Relaxed structures: Zr2SiAsTe2

Biaxial strain was applied to Zr2SiAsTe2 in the (001) plane. Positive strain is tensile. The atoms and the rest of the lattice relaxed, so that the only stress is the imposed one.

Zr2SiAsTe2 (P-4m2), relaxed in BEEF-vdW (VASP):
{"group": "P-4m2", "cell": {"a": 3.757, "c": 10.281}, "sites": [["As", "1b", 0.5, 0.5, 0], ["Si", "1a", 0, 0, 0], ["Te", "2g", 0, 0.5, 0.661], ["Zr", "2g", 0, 0.5, 0.2029]]}

Zr2SiAsTe2 (P-4m2), relaxed in LDA (VASP):
{"group": "P-4m2", "cell": {"a": 3.699, "c": 9.539}, "sites": [["As", "1b", 0.5, 0.5, 0], ["Si", "1a", 0, 0, 0], ["Te", "2g", 0, 0.5, 0.6454], ["Zr", "2g", 0, 0.5, 0.2159]]}

Zr2SiAsTe2 (P-4m2), relaxed in r2SCAN+rVV10 (our DFT code):
{"group": "P-4m2", "cell": {"a": 3.736, "c": 9.999}, "sites": [["As", "1b", 0.5, 0.5, 0], ["Si", "1a", 0, 0, 0], ["Te", "2g", 0, 0.5, 0.6553], ["Zr", "2g", 0, 0.5, 0.2076]]}

Zr2SiAsTe2 (P-4m2), +0.75% biaxial strain in the (001) plane, relaxed in r2SCAN+D3(BJ) (our DFT code):
{"group": "P-4m2", "cell": {"a": 3.756, "c": 9.877}, "sites": [["As", "1b", 0.5, 0.5, 0], ["Si", "1a", 0, 0, 0], ["Te", "2g", 0, 0.5, 0.6543], ["Zr", "2g", 0, 0.5, 0.209]]}

Zr2SiAsTe2 (P-4m2), +0.75% biaxial strain in the (001) plane, relaxed in rVV10 (our DFT code):
{"group": "P-4m2", "cell": {"a": 3.816, "c": 9.989}, "sites": [["As", "1b", 0.5, 0.5, 0], ["Si", "1a", 0, 0, 0], ["Te", "2g", 0, 0.5, 0.6533], ["Zr", "2g", 0, 0.5, 0.2092]]}

Zr2SiAsTe2 (P-4m2), +0.75% biaxial strain in the (001) plane, relaxed in BEEF-vdW (VASP):
{"group": "P-4m2", "cell": {"a": 3.786, "c": 10.204}, "sites": [["As", "1b", 0.5, 0.5, 0], ["Si", "1a", 0, 0, 0], ["Te", "2g", 0, 0.5, 0.6609], ["Zr", "2g", 0, 0.5, 0.2037]]}

Zr2SiAsTe2 (P-4m2), +0.75% biaxial strain in the (001) plane, relaxed in r2SCAN+rVV10 (our DFT code):
{"group": "P-4m2", "cell": {"a": 3.764, "c": 9.918}, "sites": [["As", "1b", 0.5, 0.5, 0], ["Si", "1a", 0, 0, 0], ["Te", "2g", 0, 0.5, 0.655], ["Zr", "2g", 0, 0.5, 0.2086]]}

Zr2SiAsTe2 (P-4m2), +0.75% biaxial strain in the (001) plane, relaxed in HSE06+D3(BJ) (our DFT code):
{"group": "P-4m2", "cell": {"a": 3.712, "c": 9.152}, "sites": [["As", "1b", 0.5, 0.5, 0], ["Si", "1a", 0, 0, 0], ["Te", "2g", 0, 0.5, 0.6378], ["Zr", "2g", 0, 0.5, 0.2231]]}

Zr2SiAsTe2 (P-4m2), +1.5% biaxial strain in the (001) plane, relaxed in r2SCAN+D3(BJ) (our DFT code):
{"group": "P-4m2", "cell": {"a": 3.784, "c": 9.79}, "sites": [["As", "1b", 0.5, 0.5, 0], ["Si", "1a", 0, 0, 0], ["Te", "2g", 0, 0.5, 0.6537], ["Zr", "2g", 0, 0.5, 0.2102]]}

Zr2SiAsTe2 (P-4m2), +1.5% biaxial strain in the (001) plane, relaxed in rVV10 (our DFT code):
{"group": "P-4m2", "cell": {"a": 3.845, "c": 9.896}, "sites": [["As", "1b", 0.5, 0.5, 0], ["Si", "1a", 0, 0, 0], ["Te", "2g", 0, 0.5, 0.6526], ["Zr", "2g", 0, 0.5, 0.2105]]}

Zr2SiAsTe2 (P-4m2), +1.5% biaxial strain in the (001) plane, relaxed in BEEF-vdW (VASP):
{"group": "P-4m2", "cell": {"a": 3.814, "c": 10.124}, "sites": [["As", "1b", 0.5, 0.5, 0], ["Si", "1a", 0, 0, 0], ["Te", "2g", 0, 0.5, 0.6607], ["Zr", "2g", 0, 0.5, 0.2047]]}

Zr2SiAsTe2 (P-4m2), +1.5% biaxial strain in the (001) plane, relaxed in r2SCAN+rVV10 (our DFT code):
{"group": "P-4m2", "cell": {"a": 3.792, "c": 9.829}, "sites": [["As", "1b", 0.5, 0.5, 0], ["Si", "1a", 0, 0, 0], ["Te", "2g", 0, 0.5, 0.6544], ["Zr", "2g", 0, 0.5, 0.2098]]}

Zr2SiAsTe2 (P-4m2), +1.5% biaxial strain in the (001) plane, relaxed in HSE06+D3(BJ) (our DFT code) (doubtful: it relaxed to a cell whose proportions differ from the given one's by over 8%):
{"group": "P-4m2", "cell": {"a": 3.74, "c": 8.949}, "sites": [["As", "1b", 0.5, 0.5, 0], ["Si", "1a", 0, 0, 0], ["Te", "2g", 0, 0.5, 0.6344], ["Zr", "2g", 0, 0.5, 0.2275]]}

Zr2SiAsTe2 (P-4m2), +2.25% biaxial strain in the (001) plane, relaxed in r2SCAN+D3(BJ) (our DFT code):
{"group": "P-4m2", "cell": {"a": 3.812, "c": 9.688}, "sites": [["As", "1b", 0.5, 0.5, 0], ["Si", "1a", 0, 0, 0], ["Te", "2g", 0, 0.5, 0.6528], ["Zr", "2g", 0, 0.5, 0.2117]]}

Zr2SiAsTe2 (P-4m2), +2.25% biaxial strain in the (001) plane, relaxed in rVV10 (our DFT code):
{"group": "P-4m2", "cell": {"a": 3.873, "c": 9.792}, "sites": [["As", "1b", 0.5, 0.5, 0], ["Si", "1a", 0, 0, 0], ["Te", "2g", 0, 0.5, 0.6516], ["Zr", "2g", 0, 0.5, 0.2121]]}

Zr2SiAsTe2 (P-4m2), +2.25% biaxial strain in the (001) plane, relaxed in BEEF-vdW (VASP):
{"group": "P-4m2", "cell": {"a": 3.842, "c": 10.039}, "sites": [["As", "1b", 0.5, 0.5, 0], ["Si", "1a", 0, 0, 0], ["Te", "2g", 0, 0.5, 0.6602], ["Zr", "2g", 0, 0.5, 0.2057]]}

Zr2SiAsTe2 (P-4m2), +2.25% biaxial strain in the (001) plane, relaxed in LDA (VASP) (doubtful: it relaxed to a cell whose proportions differ from the given one's by over 8%):
{"group": "P-4m2", "cell": {"a": 3.783, "c": 8.615}, "sites": [["As", "1b", 0.5, 0.5, 0], ["Si", "1a", 0, 0, 0], ["Te", "2g", 0, 0.5, 0.6241], ["Zr", "2g", 0, 0.5, 0.2379]]}

Zr2SiAsTe2 (P-4m2), +2.25% biaxial strain in the (001) plane, relaxed in r2SCAN+rVV10 (our DFT code):
{"group": "P-4m2", "cell": {"a": 3.82, "c": 9.729}, "sites": [["As", "1b", 0.5, 0.5, 0], ["Si", "1a", 0, 0, 0], ["Te", "2g", 0, 0.5, 0.6535], ["Zr", "2g", 0, 0.5, 0.2113]]}

Zr2SiAsTe2 (P-4m2), +2.25% biaxial strain in the (001) plane, relaxed in HSE06+D3(BJ) (our DFT code) (doubtful: it relaxed to a cell whose proportions differ from the given one's by over 8%):
{"group": "P-4m2", "cell": {"a": 3.768, "c": 8.517}, "sites": [["As", "1b", 0.5, 0.5, 0], ["Si", "1a", 0, 0, 0], ["Te", "2g", 0, 0.5, 0.6227], ["Zr", "2g", 0, 0.5, 0.2389]]}

Zr2SiAsTe2 (P-4m2), +2.25% biaxial strain in the (001) plane, other dimensions held, relaxed in r2SCAN+D3(BJ) (our DFT code):
{"group": "P-4m2", "cell": {"a": 3.812, "c": 9.948}, "sites": [["As", "1b", 0.5, 0.5, 0], ["Si", "1a", 0, 0, 0], ["Te", "2g", 0, 0.5, 0.6591], ["Zr", "2g", 0, 0.5, 0.2069]]}

Zr2SiAsTe2 (P-4m2), +2.25% biaxial strain in the (001) plane, other dimensions held, relaxed in rVV10 (our DFT code):
{"group": "P-4m2", "cell": {"a": 3.873, "c": 10.075}, "sites": [["As", "1b", 0.5, 0.5, 0], ["Si", "1a", 0, 0, 0], ["Te", "2g", 0, 0.5, 0.6584], ["Zr", "2g", 0, 0.5, 0.2067]]}

Zr2SiAsTe2 (P-4m2), +2.25% biaxial strain in the (001) plane, other dimensions held, relaxed in BEEF-vdW (VASP):
{"group": "P-4m2", "cell": {"a": 3.842, "c": 10.266}, "sites": [["As", "1b", 0.5, 0.5, 0], ["Si", "1a", 0, 0, 0], ["Te", "2g", 0, 0.5, 0.6661], ["Zr", "2g", 0, 0.5, 0.2015]]}

Zr2SiAsTe2 (P-4m2), +2.25% biaxial strain in the (001) plane, other dimensions held, relaxed in r2SCAN+rVV10 (our DFT code):
{"group": "P-4m2", "cell": {"a": 3.82, "c": 9.999}, "sites": [["As", "1b", 0.5, 0.5, 0], ["Si", "1a", 0, 0, 0], ["Te", "2g", 0, 0.5, 0.6603], ["Zr", "2g", 0, 0.5, 0.2061]]}

Zr2SiAsTe2 (P-4m2), +2.25% biaxial strain in the (001) plane, other dimensions held, relaxed in HSE06+D3(BJ) (our DFT code):
{"group": "P-4m2", "cell": {"a": 3.768, "c": 9.299}, "sites": [["As", "1b", 0.5, 0.5, 0], ["Si", "1a", 0, 0, 0], ["Te", "2g", 0, 0.5, 0.6434], ["Zr", "2g", 0, 0.5, 0.2195]]}
